Relaxed surfaces of KDyZnSe3 (Cmcm)

Miller indices refer to the conventional cell with roughly a = 4.1 Å, b = 14.3 Å, c = 10.8 Å. A slab's termination, or an adsorbate's site, needn't be the most stable one. Unless it was free, the lattice is the bulk crystal's, which may come from another functional.

A (010) slab (8 Dy, 8 K, 24 Se and 8 Zn atoms), relaxed in r2SCAN+rVV10:
48
Lattice="8.1803 0 0 0 10.8369 0 0 0 30.082" pbc="T T F"
K 8.144 2.709 8.099
K 2.054 8.128 8.264
Se 2.034 0.621 9.545
Se 2.034 4.798 9.545
Se 6.14 0.643 9.584
Se 6.14 4.776 9.584
Se 4.125 8.128 10.53
Se 8.151 8.128 10.537
Zn 2.098 2.709 10.796
Zn 6.078 2.709 10.819
Dy 4.099 5.428 11.442
Dy 4.099 10.827 11.442
Dy 8.169 5.429 11.473
Dy 8.169 10.827 11.473
Zn 2.047 8.128 12.018
Zn 6.136 8.128 12.043
Se 0.022 2.709 12.317
Se 4.07 2.709 12.35
Se 2.056 6.09 13.325
Se 6.124 6.089 13.342
Se 2.056 10.166 13.325
Se 6.124 10.166 13.342
K 6.15 2.709 14.943
K 2.031 2.709 14.957
K 0.014 8.128 15.125
K 4.075 8.128 15.139
Se 4.102 0.671 16.74
Se 4.102 4.748 16.74
Se 8.17 0.671 16.757
Se 8.17 4.747 16.757
Se 6.155 8.128 17.732
Se 2.023 8.128 17.765
Zn 4.09 2.709 18.039
Zn 8.178 2.709 18.064
Dy 2.056 0.01 18.609
Dy 6.126 0.009 18.64
Dy 2.056 5.408 18.609
Dy 6.126 5.409 18.64
Zn 4.147 8.128 19.263
Zn 8.128 8.128 19.286
Se 2.074 2.709 19.545
Se 6.1 2.709 19.552
Se 0.011 6.039 20.537
Se 4.086 6.061 20.498
Se 0.011 10.216 20.537
Se 4.086 10.194 20.498
K 8.171 2.709 21.818
K 2.081 8.128 21.983

A (130) slab (8 Dy, 8 K, 24 Se and 8 Zn atoms), relaxed in r2SCAN+rVV10:
48
Lattice="9.4669 0 0 0 10.8369 0 0 0 27.3123" pbc="T T F"
Zn 5.903 2.709 8.215
K 0.085 2.709 8.272
Se 6.887 0.627 8.456
Se 3.448 2.709 8.463
Se 6.887 4.792 8.456
Dy 4.313 0.014 9.264
Dy 4.313 5.404 9.264
Se 1.535 6.032 9.32
Se 1.535 10.223 9.32
K 8.25 8.128 9.428
Se 4.881 8.128 9.495
Zn 2.473 8.128 10.078
Zn 3.264 2.709 10.964
K 7.026 2.709 11.424
Se 0.819 2.709 11.516
Se 4.297 0.708 11.9
Se 4.297 4.71 11.9
Dy 1.495 5.439 12.106
Dy 1.495 10.816 12.106
Se 8.233 6.095 12.42
Se 8.233 10.161 12.42
Se 2.225 8.128 12.684
K 5.549 8.128 12.709
Zn 9.235 8.128 13.262
Zn 0.611 2.709 14.051
K 4.297 2.709 14.604
Se 7.621 2.709 14.628
Se 1.613 0.676 14.893
Se 1.613 4.742 14.893
Dy 8.351 0.021 15.206
Dy 8.351 5.397 15.206
Se 5.549 6.127 15.413
Se 5.549 10.129 15.413
Se 9.027 8.128 15.796
K 2.82 8.128 15.889
Zn 6.582 8.128 16.349
Zn 7.373 2.709 17.234
Se 4.964 2.709 17.817
K 1.596 2.709 17.884
Se 8.311 0.614 17.993
Se 8.311 4.804 17.993
Dy 5.533 5.432 18.048
Dy 5.533 10.823 18.048
Se 6.398 8.128 18.849
Se 2.959 6.045 18.856
Se 2.959 10.21 18.856
K 0.294 8.128 19.041
Zn 3.943 8.128 19.098

A (011) slab (6 Dy, 6 K, 18 Se and 6 Zn atoms), relaxed in r2SCAN+rVV10:
36
Lattice="4.0901 0 0 0 18.0379 0 0 0 29.2106" pbc="T T F"
Zn 0 0.405 8.074
Se 2.045 1.611 8.437
Se 0 16.155 8.631
Se 2.045 6.318 9.674
Dy 2.045 17.264 10.24
K 0 3.597 10.266
Dy 0 8.244 10.349
Se 2.045 10.091 10.445
K 0 12.563 10.61
Se 0 0.34 11.934
Se 2.045 14.881 11.867
Zn 2.045 6.162 12.07
Zn 0 16.102 12.74
Se 2.045 3.914 12.957
Se 0 7.393 13.002
Se 0 12.127 14.047
Dy 0 5.017 14.605
K 2.045 9.482 14.559
Dy 2.045 14.036 14.605
K 2.045 0.551 14.652
Se 0 15.944 15.164
Se 0 2.64 16.208
Se 2.045 6.119 16.254
Zn 0 11.969 16.471
Zn 2.045 3.871 17.141
Se 0 9.694 17.277
Se 2.045 13.19 17.343
K 0 15.508 18.601
Se 2.045 17.98 18.766
Dy 0 1.789 18.862
K 0 6.436 18.945
Dy 2.045 10.807 18.971
Se 2.045 3.715 19.537
Se 0 11.916 20.58
Se 2.045 8.423 20.773
Zn 0 9.628 21.137

A (041) slab (6 Dy, 6 K, 18 Se and 6 Zn atoms), relaxed in r2SCAN+rVV10 with the first 18 atoms held:
36
Lattice="4.0901 0 0 2.0451 22.8415 0 0 0 28.7127" pbc="T T F"
Se 2.045 0.647 11.951
Se 2.045 14.238 12.054
Dy 2.045 17.11 12.104
Se 2.045 19.982 12.155
Se 4.09 10.732 12.258
K 4.09 3.135 13.008
Se 4.09 6.885 13.538
Zn 4.09 14.712 13.477
Dy 2.045 11.969 13.815
Se 4.09 17.052 14.091
Zn 4.09 9.226 14.152
K 4.09 20.803 14.621
Se 4.09 13.205 15.371
Se 2.045 3.955 15.475
Dy 2.045 6.827 15.525
Se 2.045 9.699 15.575
Se 4.09 0.449 15.679
K 2.045 15.693 16.429
K 2.045 18.779 8.097
Se 4.09 21.188 8.858
Se 4.09 17.274 10.053
Dy 2.045 22.254 10.638
Zn 4.09 19.582 10.728
K 2.045 8.433 11.538
Zn 4.09 4.378 16.865
Se 2.045 19.405 16.865
Dy 2.045 1.534 17.282
Se 4.09 6.744 17.488
Zn 2.045 21.714 17.605
Se 4.09 2.919 18.779
Se 4.09 16.275 18.932
Dy 4.09 19.314 18.917
Se 4.09 22.198 18.998
K 2.045 5.268 19.571
Zn 2.045 17.048 19.924
Se 2.045 19.196 20.843
